Relaxed structures from a DFT study of the Si vacancy at the Lomer edge dislocation in Si (Fd-3m)

They can include metastable forms and reference structures, such as a clean host or a free molecule. Learned potentials proposed many of the starting structures, and made any amorphous part.

The defect in the dipole's cell (Si559), relaxed in r2SCAN:
559
Lattice="19.118 -19.3038 -1.9265 19.1181 19.3038 1.9234 0 0 15.3992" pbc="T T T"
Si 12.028 -11.689 -0.115
Si 13.966 -10.38 -0.059
Si 19.186 -17.241 -0.014
Si 21.206 -15.86 -0.009
Si 17.374 -15.835 -0.016
Si 15.872 -11.679 -0.025
Si 19.612 -11.735 -0.012
Si 23.461 -11.723 -0.006
Si 25.443 -10.355 -0.003
Si 17.765 -10.316 -0.014
Si 21.54 -10.338 -0.006
Si 8.273 -6.477 -0.004
Si 12.11 -6.477 -0.006
Si 15.816 -6.316 -0.009
Si 19.528 -6.185 -0.003
Si 23.398 -6.146 0.002
Si 27.351 -6.011 0
Si 31.27 -6.01 -0.007
Si 10.191 -5.239 -0.003
Si 6.492 -5.025 -0.002
Si 13.891 -5.024 -0.004
Si 17.569 -4.818 -0.002
Si 21.392 -4.794 0.003
Si 25.291 -4.713 0.007
Si 33.33 -4.713 -0.019
Si 29.309 -4.54 -0.004
Si 8.999 -1.242 0
Si 11.382 -1.241 0
Si 5.404 -0.762 -0.002
Si 14.976 -0.76 0
Si 1.531 -0.704 -0.007
Si 18.849 -0.702 0.003
Si 22.726 -0.649 0.01
Si 35.882 -0.642 -0.025
Si 26.669 -0.486 -0.002
Si 30.955 2.516 1.807
Si 18.848 -18.587 1.911
Si 17.573 -14.478 1.908
Si 21.391 -14.488 1.915
Si 19.526 -13.099 1.915
Si 23.392 -13.125 1.919
Si 15.816 -12.99 1.899
Si 14.009 -9.062 1.872
Si 10.194 -9.024 1.916
Si 17.774 -8.98 1.91
Si 21.547 -8.943 1.919
Si 25.446 -8.917 1.922
Si 29.309 -8.909 1.921
Si 8.264 -7.756 1.919
Si 12.119 -7.754 1.918
Si 15.858 -7.657 1.896
Si 19.619 -7.554 1.919
Si 23.466 -7.552 1.925
Si 27.373 -7.463 1.923
Si 10.191 -3.996 1.925
Si 6.581 -3.725 1.925
Si 13.8 -3.723 1.923
Si 17.382 -3.46 1.923
Si 21.215 -3.421 1.928
Si 25.168 -3.308 1.929
Si 33.435 -3.283 1.881
Si 29.307 -3.067 1.914
Si 8.503 -2.479 1.924
Si 11.879 -2.478 1.924
Si 4.985 -2.099 1.923
Si 15.396 -2.097 1.924
Si 19.192 -2.049 1.928
Si 23.055 -2.002 1.934
Si 35.559 -1.997 1.9
Si 27.062 -1.848 1.925
Si 31.534 -1.804 1.864
Si 7.934 1.901 1.923
Si 12.445 1.901 1.925
Si 3.931 2.028 1.92
Si 16.446 2.027 1.928
Si 20.301 2.06 1.936
Si 34.5 2.116 1.9
Si 10.189 3.119 1.924
Si 6.038 3.35 1.922
Si 14.339 3.35 1.926
Si 18.285 3.445 1.931
Si 22.109 3.467 1.94
Si 32.897 3.73 1.882
Si 29.257 4.02 1.926
Si 8.252 7.497 1.923
Si 12.127 7.496 1.924
Si 16.033 7.581 1.926
Si 19.875 7.571 1.93
Si 27.393 7.715 1.932
Si 10.19 8.942 1.923
Si 14.053 8.949 1.923
Si 17.951 8.967 1.925
Si 21.713 9.001 1.939
Si 25.467 8.986 1.919
Si 29.304 8.995 1.914
Si 23.688 12.984 1.921
Si 19.974 13.117 1.924
Si 16.105 13.157 1.917
Si 18.111 14.509 1.917
Si 21.934 14.482 1.92
Si 24.097 2.109 1.95
Si 25.69 3.732 1.958
Si 23.597 7.64 1.954
Si 27.605 2.474 2.057
Si 30.489 1.259 3.749
Si 19.2 -17.243 3.836
Si 21.216 -15.859 3.84
Si 17.39 -15.835 3.833
Si 15.893 -11.675 3.824
Si 19.63 -11.728 3.84
Si 23.469 -11.72 3.845
Si 12.125 -11.553 3.818
Si 25.448 -10.352 3.848
Si 10.193 -10.292 3.849
Si 14.046 -10.292 3.832
Si 17.782 -10.312 3.836
Si 21.553 -10.33 3.847
Si 8.273 -6.484 3.849
Si 12.111 -6.483 3.848
Si 15.805 -6.336 3.831
Si 19.528 -6.185 3.843
Si 23.398 -6.145 3.85
Si 27.351 -6.011 3.847
Si 31.27 -6.009 3.839
Si 10.192 -5.246 3.849
Si 6.494 -5.029 3.85
Si 13.891 -5.028 3.847
Si 17.56 -4.831 3.841
Si 33.323 -4.7 3.815
Si 29.311 -4.541 3.84
Si 9 -1.244 3.848
Si 11.383 -1.244 3.849
Si 5.409 -0.764 3.847
Si 1.539 -0.705 3.842
Si 35.898 -0.653 3.83
Si 31.954 -0.519 3.822
Si 7.544 0.548 3.848
Si 12.838 0.548 3.85
Si 3.603 0.672 3.845
Si 34.09 0.78 3.823
Si 10.191 4.583 3.849
Si 6.167 4.75 3.846
Si 33.005 5.028 3.812
Si 8.229 6.048 3.848
Si 12.152 6.048 3.85
Si 31.217 6.47 3.816
Si 25.466 10.277 3.848
Si 14.054 10.387 3.847
Si 17.952 10.36 3.849
Si 23.623 11.672 3.849
Si 12.127 11.842 3.844
Si 16.034 11.751 3.842
Si 22.12 15.836 3.849
Si 18.282 15.884 3.838
Si 20.31 17.251 3.842
Si 21.391 -4.793 3.851
Si 25.291 -4.712 3.855
Si 14.972 -0.763 3.85
Si 18.841 -0.707 3.855
Si 22.717 -0.656 3.864
Si 26.655 -0.537 3.874
Si 16.779 0.673 3.853
Si 20.65 0.716 3.86
Si 24.524 0.776 3.873
Si 14.214 4.75 3.851
Si 18.106 4.816 3.855
Si 21.92 4.824 3.864
Si 25.596 5.03 3.882
Si 29.295 5.249 3.859
Si 16.105 6.179 3.852
Si 19.969 6.205 3.858
Si 23.671 6.318 3.874
Si 27.379 6.477 3.877
Si 21.719 10.331 3.862
Si 19.876 11.753 3.852
Si 28.117 1.237 3.951
Si 15.834 -12.985 5.747
Si 31.566 -1.881 5.748
Si 34.52 2.11 5.748
Si 31 2.485 5.677
Si 32.921 3.73 5.737
Si 18.854 -18.587 5.761
Si 17.585 -14.478 5.757
Si 21.398 -14.487 5.766
Si 19.536 -13.097 5.764
Si 23.398 -13.124 5.769
Si 10.192 -9.023 5.781
Si 14.039 -9.025 5.773
Si 17.786 -8.971 5.76
Si 21.557 -8.935 5.774
Si 25.451 -8.913 5.774
Si 29.312 -8.905 5.773
Si 8.266 -7.754 5.779
Si 12.122 -7.754 5.778
Si 15.882 -7.63 5.772
Si 19.629 -7.547 5.769
Si 23.476 -7.541 5.781
Si 27.377 -7.457 5.776
Si 10.193 -3.996 5.773
Si 6.585 -3.725 5.774
Si 13.802 -3.725 5.773
Si 17.378 -3.47 5.771
Si 21.212 -3.426 5.78
Si 25.161 -3.325 5.792
Si 33.461 -3.325 5.752
Si 29.311 -3.091 5.772
Si 8.505 -2.478 5.773
Si 11.88 -2.48 5.773
Si 4.988 -2.099 5.773
Si 15.397 -2.099 5.774
Si 19.187 -2.057 5.777
Si 23.052 -2.009 5.789
Si 35.568 -2.007 5.756
Si 27.056 -1.882 5.796
Si 7.938 1.901 5.772
Si 12.447 1.901 5.775
Si 3.938 2.028 5.769
Si 16.448 2.027 5.778
Si 20.305 2.061 5.785
Si 24.103 2.109 5.796
Si 10.192 3.12 5.774
Si 6.044 3.351 5.771
Si 14.341 3.35 5.776
Si 18.288 3.445 5.781
Si 22.115 3.467 5.788
Si 25.701 3.73 5.808
Si 29.312 3.992 5.772
Si 8.257 7.499 5.774
Si 12.129 7.498 5.775
Si 16.034 7.583 5.777
Si 19.876 7.573 5.782
Si 23.612 7.628 5.798
Si 27.38 7.75 5.803
Si 10.193 8.945 5.774
Si 14.055 8.951 5.774
Si 17.952 8.97 5.777
Si 21.723 8.991 5.786
Si 25.459 9.01 5.789
Si 23.698 12.968 5.789
Si 19.973 13.119 5.775
Si 16.1 13.165 5.757
Si 18.11 14.513 5.765
Si 21.942 14.472 5.778
Si 27.623 2.485 5.867
Si 30.506 1.237 7.592
Si 19.202 -17.243 7.686
Si 21.218 -15.859 7.691
Si 17.396 -15.835 7.681
Si 15.908 -11.663 7.667
Si 19.631 -11.73 7.69
Si 23.472 -11.721 7.695
Si 12.112 -11.588 7.688
Si 25.451 -10.352 7.698
Si 14.038 -10.316 7.702
Si 17.792 -10.302 7.682
Si 21.554 -10.332 7.696
Si 8.275 -6.477 7.704
Si 12.112 -6.476 7.701
Si 15.817 -6.318 7.701
Si 19.531 -6.184 7.7
Si 23.406 -6.137 7.715
Si 27.353 -6.009 7.705
Si 31.272 -6.011 7.698
Si 10.193 -5.239 7.701
Si 6.493 -5.024 7.702
Si 13.894 -5.024 7.7
Si 17.57 -4.819 7.703
Si 21.395 -4.791 7.708
Si 25.3 -4.699 7.73
Si 33.33 -4.712 7.689
Si 29.312 -4.541 7.705
Si 9.003 -1.243 7.697
Si 11.385 -1.244 7.698
Si 5.412 -0.763 7.697
Si 14.976 -0.763 7.7
Si 1.544 -0.706 7.692
Si 18.845 -0.708 7.703
Si 22.724 -0.654 7.714
Si 35.906 -0.655 7.68
Si 26.669 -0.52 7.722
Si 31.969 -0.537 7.67
Si 7.547 0.549 7.697
Si 12.84 0.548 7.699
Si 3.606 0.673 7.694
Si 16.782 0.673 7.702
Si 20.655 0.715 7.708
Si 24.532 0.778 7.721
Si 34.099 0.777 7.672
Si 10.194 4.583 7.699
Si 14.219 4.75 7.701
Si 6.171 4.751 7.696
Si 18.113 4.816 7.706
Si 21.932 4.824 7.713
Si 25.618 5.027 7.733
Si 33.027 5.03 7.663
Si 29.329 5.25 7.685
Si 8.232 6.048 7.698
Si 12.156 6.048 7.7
Si 16.111 6.178 7.702
Si 19.979 6.204 7.707
Si 23.688 6.313 7.722
Si 27.406 6.469 7.729
Si 31.245 6.478 7.667
Si 25.494 10.242 7.748
Si 21.728 10.325 7.71
Si 14.056 10.39 7.698
Si 17.953 10.365 7.699
Si 23.644 11.648 7.724
Si 12.13 11.846 7.696
Si 16.032 11.761 7.691
Si 19.882 11.751 7.701
Si 22.121 15.841 7.696
Si 18.29 15.88 7.69
Si 20.313 17.253 7.69
Si 28.134 1.258 7.794
Si 31.018 2.473 9.486
Si 18.841 -18.584 9.612
Si 17.591 -14.482 9.608
Si 21.399 -14.489 9.617
Si 19.539 -13.1 9.616
Si 23.399 -13.126 9.62
Si 15.872 -12.962 9.589
Si 10.195 -9.026 9.63
Si 14.03 -9.036 9.63
Si 17.78 -8.977 9.616
Si 21.551 -8.943 9.623
Si 25.45 -8.917 9.625
Si 29.312 -8.908 9.623
Si 8.267 -7.755 9.628
Si 12.12 -7.753 9.626
Si 15.875 -7.639 9.626
Si 19.624 -7.553 9.623
Si 23.469 -7.552 9.63
Si 27.376 -7.462 9.627
Si 10.193 -3.99 9.624
Si 6.584 -3.719 9.625
Si 13.804 -3.72 9.624
Si 17.388 -3.457 9.627
Si 21.222 -3.418 9.634
Si 33.454 -3.308 9.616
Si 29.316 -3.067 9.63
Si 8.505 -2.474 9.624
Si 11.882 -2.475 9.625
Si 4.987 -2.095 9.623
Si 15.401 -2.095 9.626
Si 19.198 -2.047 9.632
Si 23.064 -1.996 9.645
Si 35.567 -2.002 9.61
Si 31.56 -1.848 9.619
Si 7.939 1.901 9.622
Si 12.451 1.901 9.625
Si 3.94 2.027 9.619
Si 16.455 2.028 9.628
Si 20.317 2.061 9.634
Si 24.123 2.113 9.644
Si 34.526 2.11 9.594
Si 10.195 3.12 9.624
Si 14.346 3.35 9.626
Si 6.045 3.351 9.621
Si 18.297 3.444 9.631
Si 22.13 3.466 9.637
Si 32.932 3.733 9.586
Si 29.366 4.019 9.617
Si 8.259 7.498 9.623
Si 12.133 7.498 9.624
Si 16.042 7.582 9.627
Si 19.891 7.57 9.632
Si 23.632 7.624 9.646
Si 10.196 8.944 9.624
Si 14.06 8.951 9.623
Si 17.961 8.969 9.625
Si 21.739 8.989 9.634
Si 29.318 8.995 9.63
Si 23.687 12.988 9.631
Si 19.974 13.119 9.624
Si 16.105 13.159 9.621
Si 18.111 14.512 9.618
Si 21.933 14.486 9.624
Si 25.188 -3.282 9.664
Si 27.089 -1.804 9.681
Si 27.667 2.515 9.736
Si 25.726 3.729 9.662
Si 27.476 7.615 9.736
Si 25.538 8.923 9.68
Si 30.507 1.318 11.443
Si 19.136 -17.233 11.537
Si 21.18 -15.859 11.541
Si 17.305 -15.829 11.529
Si 15.892 -11.673 11.53
Si 19.624 -11.733 11.542
Si 23.467 -11.722 11.545
Si 12.094 -11.627 11.538
Si 25.447 -10.355 11.548
Si 17.78 -10.31 11.541
Si 21.548 -10.336 11.547
Si 8.274 -6.475 11.549
Si 12.111 -6.474 11.548
Si 15.816 -6.318 11.547
Si 19.529 -6.185 11.548
Si 31.271 -6.011 11.545
Si 10.192 -5.238 11.549
Si 6.492 -5.023 11.549
Si 13.893 -5.023 11.549
Si 17.569 -4.819 11.55
Si 33.331 -4.713 11.538
Si 29.313 -4.54 11.549
Si 9.002 -1.239 11.549
Si 11.385 -1.239 11.549
Si 5.407 -0.76 11.549
Si 1.535 -0.701 11.545
Si 35.896 -0.649 11.535
Si 31.953 -0.486 11.547
Si 7.543 0.55 11.548
Si 12.843 0.55 11.55
Si 3.599 0.674 11.545
Si 34.084 0.78 11.518
Si 10.196 4.583 11.548
Si 6.171 4.75 11.547
Si 33.077 5.064 11.495
Si 8.233 6.048 11.548
Si 12.16 6.047 11.549
Si 31.231 6.419 11.53
Si 14.056 10.387 11.548
Si 17.954 10.36 11.549
Si 12.13 11.841 11.548
Si 16.035 11.752 11.545
Si 19.879 11.751 11.549
Si 22.119 15.846 11.548
Si 18.288 15.882 11.543
Si 20.31 17.257 11.543
Si 14.015 -10.336 11.551
Si 23.4 -6.146 11.554
Si 27.353 -6.01 11.552
Si 21.393 -4.794 11.555
Si 25.292 -4.712 11.563
Si 14.98 -0.759 11.55
Si 18.857 -0.7 11.557
Si 22.74 -0.642 11.57
Si 26.717 -0.4 11.627
Si 16.79 0.674 11.552
Si 20.671 0.72 11.56
Si 24.552 0.795 11.577
Si 14.225 4.749 11.55
Si 18.128 4.816 11.555
Si 21.963 4.821 11.564
Si 25.652 5.031 11.586
Si 16.12 6.177 11.552
Si 19.998 6.2 11.557
Si 23.716 6.317 11.57
Si 21.724 10.328 11.554
Si 25.472 10.269 11.558
Si 23.628 11.666 11.551
Si 29.545 4.869 11.745
Si 27.6 6.247 11.668
Si 28.177 1.448 11.774
Si 30.639 2.938 13.124
Si 15.788 -12.985 13.45
Si 34.387 2.13 13.437
Si 32.795 3.791 13.408
Si 18.834 -18.586 13.462
Si 17.54 -14.481 13.456
Si 21.375 -14.489 13.465
Si 19.505 -13.105 13.462
Si 23.383 -13.127 13.468
Si 10.191 -9.026 13.466
Si 14.031 -9.034 13.462
Si 17.78 -8.976 13.466
Si 21.55 -8.943 13.471
Si 25.448 -8.917 13.473
Si 29.311 -8.909 13.472
Si 8.265 -7.754 13.471
Si 12.118 -7.755 13.469
Si 15.876 -7.637 13.469
Si 19.624 -7.553 13.472
Si 23.469 -7.552 13.476
Si 27.375 -7.462 13.474
Si 10.192 -3.99 13.473
Si 6.583 -3.721 13.473
Si 13.802 -3.72 13.473
Si 17.385 -3.458 13.473
Si 21.216 -3.423 13.479
Si 25.17 -3.308 13.485
Si 33.453 -3.308 13.459
Si 29.311 -3.073 13.472
Si 8.504 -2.475 13.473
Si 11.88 -2.475 13.474
Si 4.985 -2.097 13.472
Si 15.399 -2.095 13.474
Si 19.194 -2.049 13.478
Si 23.057 -2.005 13.487
Si 35.565 -2.005 13.457
Si 27.063 -1.849 13.485
Si 31.559 -1.848 13.459
Si 7.93 1.902 13.473
Si 12.455 1.902 13.474
Si 3.912 2.03 13.471
Si 16.474 2.031 13.477
Si 20.369 2.071 13.484
Si 24.236 2.129 13.507
Si 10.192 3.121 13.473
Si 6.03 3.351 13.472
Si 14.355 3.351 13.476
Si 18.324 3.445 13.48
Si 22.201 3.475 13.491
Si 25.829 3.789 13.536
Si 8.256 7.497 13.473
Si 12.13 7.497 13.474
Si 16.037 7.581 13.475
Si 19.881 7.57 13.479
Si 23.611 7.629 13.49
Si 27.411 7.676 13.482
Si 10.193 8.942 13.474
Si 14.057 8.949 13.473
Si 17.956 8.967 13.474
Si 21.724 8.993 13.479
Si 25.489 8.967 13.469
Si 29.311 8.985 13.472
Si 23.688 12.985 13.474
Si 19.974 13.118 13.473
Si 16.106 13.157 13.469
Si 18.111 14.51 13.467
Si 21.934 14.484 13.471
Si 27.983 2.935 13.821
Si 30.445 1.448 15.17
Si 29.079 4.867 15.196
Si 31.907 -0.399 15.317
Si 31.023 6.248 15.275
Si 7.541 0.548 15.398
Si 12.84 0.549 15.4
Si 3.595 0.672 15.395
Si 16.785 0.674 15.402
Si 20.662 0.719 15.409
Si 24.538 0.779 15.426
Si 34.072 0.796 15.367
Si 10.189 4.583 15.398
Si 6.16 4.75 15.396
Si 14.214 4.749 15.4
Si 18.106 4.815 15.403
Si 21.914 4.821 15.412
Si 32.971 5.033 15.357
Si 25.547 5.064 15.449
Si 8.225 6.047 15.397
Si 12.152 6.046 15.398
Si 16.105 6.177 15.4
Si 19.966 6.202 15.404
Si 23.633 6.341 15.431
Si 27.393 6.417 15.413
Si 21.724 10.326 15.405
Si 25.474 10.267 15.39
Si 14.055 10.386 15.397
Si 17.953 10.359 15.399
Si 23.629 11.664 15.395
Si 12.128 11.842 15.396
Si 16.035 11.751 15.394
Si 19.879 11.75 15.399
Si 22.118 15.844 15.396
Si 18.287 15.881 15.391
Si 20.309 17.254 15.391
Si 28.116 1.316 15.501
